Relaxed structures: bilayer MnBi2Te4

The layers stand free in vacuum.

One layer alone (2 Bi, 1 Mn and 4 Te atoms), relaxed in r2SCAN+rVV10:
7
Lattice="4.3059 0 0 -2.1529 3.729 0 0 0 38.88" pbc="T T F"
Te 0 2.486 20.974
Bi 0 0 22.705
Te 2.153 1.243 24.848
Mn 0 2.486 26.399
Te 0 0 27.949
Bi 2.153 1.243 30.092
Te 0 2.486 31.822
